Relaxed structures: Tl(0001) on Ta-ended TaN(0001) (ε-TaN structure)

The metal film is strained to fit the substrate, and the learned potential PET-MAD placed it. DFT then relaxed the substrate's upper half and the film's two nearest planes, with the rest of the film rigid.

The strained film alone (36 Tl atoms), relaxed in r2SCAN+rVV10:
36
Lattice="10.378 0 0 -5.189 8.9876 0 0 0 28.9892" pbc="T T F"
Tl 1.951 0.431 15.224
Tl 0.258 3.445 15.246
Tl 8.835 0.45 15.27
Tl 5.431 0.485 15.272
Tl 3.716 3.487 15.274
Tl 7.119 3.454 15.282
Tl -1.496 6.427 15.288
Tl 5.403 6.442 15.279
Tl 1.96 6.469 15.297
Tl 0.187 1.395 17.988
Tl 3.588 1.39 17.986
Tl 7.072 1.407 18.032
Tl -1.545 4.376 17.986
Tl 1.89 4.411 17.99
Tl 5.378 4.369 17.995
Tl -3.288 7.379 17.995
Tl 0.157 7.398 17.976
Tl 3.641 7.398 17.995
Tl 1.888 0.382 20.619
Tl 5.347 0.382 20.619
Tl 8.807 0.382 20.619
Tl 0.159 3.378 20.619
Tl 3.618 3.378 20.619
Tl 7.077 3.378 20.619
Tl -1.571 6.374 20.619
Tl 1.888 6.374 20.619
Tl 5.347 6.374 20.619
Tl 0.158 1.381 23.377
Tl 3.618 1.381 23.377
Tl 7.077 1.381 23.377
Tl -1.571 4.377 23.377
Tl 1.888 4.377 23.377
Tl 5.347 4.377 23.377
Tl -3.301 7.373 23.377
Tl 0.159 7.373 23.377
Tl 3.618 7.373 23.377

The substrate's slab alone (36 N and 36 Ta atoms), relaxed in r2SCAN+rVV10:
72
Lattice="10.378 0 0 -5.189 8.9876 0 0 0 28.9892" pbc="T T F"
Ta 0 0 5.5
N 1.933 0 5.515
Ta 5.189 0 5.5
N 7.122 0 5.515
N -0.967 1.674 5.515
N 4.222 1.674 5.515
N 1.627 2.819 5.515
N 6.816 2.819 5.515
Ta -2.595 4.494 5.5
N -0.662 4.494 5.515
Ta 2.594 4.494 5.5
N 4.527 4.494 5.515
N -3.561 6.168 5.515
N 1.628 6.168 5.515
N -0.967 7.313 5.515
N 4.222 7.313 5.515
Ta 2.594 1.498 6.701
Ta 7.783 1.498 6.701
Ta 0 2.996 6.701
Ta 5.189 2.996 6.701
Ta 0 5.992 6.701
Ta 5.189 5.992 6.701
Ta -2.595 7.49 6.701
Ta 2.594 7.49 6.701
Ta 0 0 8.281
N 2.038 0 8.281
Ta 5.189 0 8.281
N 7.227 0 8.281
N -1.019 1.765 8.281
N 4.17 1.765 8.281
N 1.576 2.729 8.281
N 6.765 2.729 8.281
Ta -2.595 4.494 8.281
N -0.557 4.494 8.281
Ta 2.595 4.494 8.281
N 4.632 4.494 8.281
N -3.613 6.259 8.281
N 1.576 6.259 8.281
N -1.019 7.223 8.281
N 4.17 7.223 8.281
Ta 2.594 1.498 9.713
Ta 7.783 1.498 9.713
Ta 0 2.995 9.713
Ta 5.189 2.995 9.713
Ta 0 5.992 9.713
Ta 5.189 5.992 9.713
Ta -2.595 7.489 9.713
Ta 2.594 7.489 9.713
Ta 0 0 11.213
N 2.029 0 11.165
Ta 5.189 0 11.213
N 7.218 0 11.165
N -1.015 1.757 11.165
N 4.174 1.757 11.165
N 1.58 2.736 11.166
N 6.769 2.736 11.166
Ta -2.594 4.494 11.213
N -0.565 4.494 11.165
Ta 2.595 4.494 11.213
N 4.624 4.494 11.165
N -3.609 6.251 11.165
N 1.58 6.251 11.165
N -1.015 7.23 11.166
N 4.174 7.23 11.166
Ta 2.595 1.498 12.582
Ta 7.784 1.498 12.582
Ta -0.001 2.996 12.582
Ta 5.188 2.996 12.582
Ta 0 5.992 12.582
Ta 5.19 5.992 12.582
Ta -2.595 7.49 12.582
Ta 2.594 7.49 12.582

The strained film alone (36 Tl atoms), relaxed in r2SCAN+rVV10:
36
Lattice="10.378 0 0 -5.189 8.9876 0 0 0 28.9892" pbc="T T F"
Tl 1.75 0.428 14.937
Tl 5.21 0.428 14.937
Tl 8.669 0.428 14.937
Tl 0.021 3.424 14.937
Tl 3.48 3.424 14.937
Tl 6.939 3.424 14.937
Tl -1.709 6.42 14.937
Tl 1.75 6.42 14.937
Tl 5.21 6.42 14.937
Tl 0.019 1.426 17.709
Tl 3.478 1.426 17.709
Tl 6.938 1.426 17.709
Tl -1.711 4.422 17.709
Tl 1.749 4.422 17.709
Tl 5.208 4.422 17.709
Tl -3.44 7.418 17.709
Tl 0.019 7.418 17.709
Tl 3.478 7.418 17.709
Tl 1.751 0.427 20.378
Tl 5.211 0.427 20.378
Tl 8.67 0.427 20.378
Tl 0.022 3.423 20.378
Tl 3.481 3.423 20.378
Tl 6.94 3.423 20.378
Tl -1.708 6.419 20.378
Tl 1.751 6.419 20.378
Tl 5.21 6.419 20.378
Tl 0.022 1.426 23.137
Tl 3.481 1.426 23.137
Tl 6.94 1.426 23.137
Tl -1.708 4.422 23.137
Tl 1.751 4.422 23.137
Tl 5.21 4.422 23.137
Tl -3.438 7.418 23.137
Tl 0.022 7.418 23.137
Tl 3.481 7.418 23.137
